Relaxed structures: MnCd3Se4

In MnCd3Se4, every Mn atom was replaced by Mg, Fe or Zn. Each began in the structure of MnCd3Se4, and the atoms and the lattice relaxed within its symmetry.

MnCd3Se4 (P-42m), spin-polarized, relaxed in PBEsol:
{"group": "P-42m", "cell": {"a": 5.999, "c": 5.993}, "sites": [["Cd", "1d", 0.5, 0.5, 0], ["Cd", "2f", 0, 0.5, 0.5], ["Mn", "1a", 0, 0, 0], ["Se", "4n", 0.2401, 0.2401, 0.7599]]}

MnCd3Se4 (P-42m), spin-polarized, relaxed in HSE06:
{"group": "P-42m", "cell": {"a": 6.089, "c": 6.087}, "sites": [["Cd", "1d", 0.5, 0.5, 0], ["Cd", "2f", 0, 0.5, 0.5], ["Mn", "1a", 0, 0, 0], ["Se", "4n", 0.2439, 0.2439, 0.7561]]}

MgCd3Se4 (P-43m), relaxed in PBEsol:
{"group": "P-43m", "cell": {"a": 6.045}, "sites": [["Cd", "3c", 0, 0.5, 0.5], ["Mg", "1a", 0, 0, 0], ["Se", "4e", 0.2459, 0.2459, 0.2459]]}

ZnCd3Se4 (P-43m), relaxed in HSE06:
{"group": "P-43m", "cell": {"a": 6.031}, "sites": [["Cd", "3c", 0, 0.5, 0.5], ["Se", "4e", 0.2386, 0.2386, 0.2386], ["Zn", "1a", 0, 0, 0]]}

MgCd3Se4 (P-42m), held on the lattice of MnCd3Se4, relaxed in PBEsol:
{"group": "P-42m", "cell": {"a": 5.998, "c": 5.994}, "sites": [["Cd", "1d", 0.5, 0.5, 0], ["Cd", "2f", 0, 0.5, 0.5], ["Mg", "1a", 0, 0, 0], ["Se", "4n", 0.2456, 0.2456, 0.7544]]}

MgCd3Se4 (P-42m), held on the lattice of MnCd3Se4, relaxed in r2SCAN:
{"group": "P-42m", "cell": {"a": 6.066, "c": 6.065}, "sites": [["Cd", "1d", 0.5, 0.5, 0], ["Cd", "2f", 0, 0.5, 0.5], ["Mg", "1a", 0, 0, 0], ["Se", "4n", 0.2446, 0.2446, 0.7554]]}

MgCd3Se4 (P-42m), held on the lattice of MnCd3Se4, relaxed in HSE06:
{"group": "P-42m", "cell": {"a": 6.088, "c": 6.087}, "sites": [["Cd", "1d", 0.5, 0.5, 0], ["Cd", "2f", 0, 0.5, 0.5], ["Mg", "1a", 0, 0, 0], ["Se", "4n", 0.2448, 0.2448, 0.7552]]}
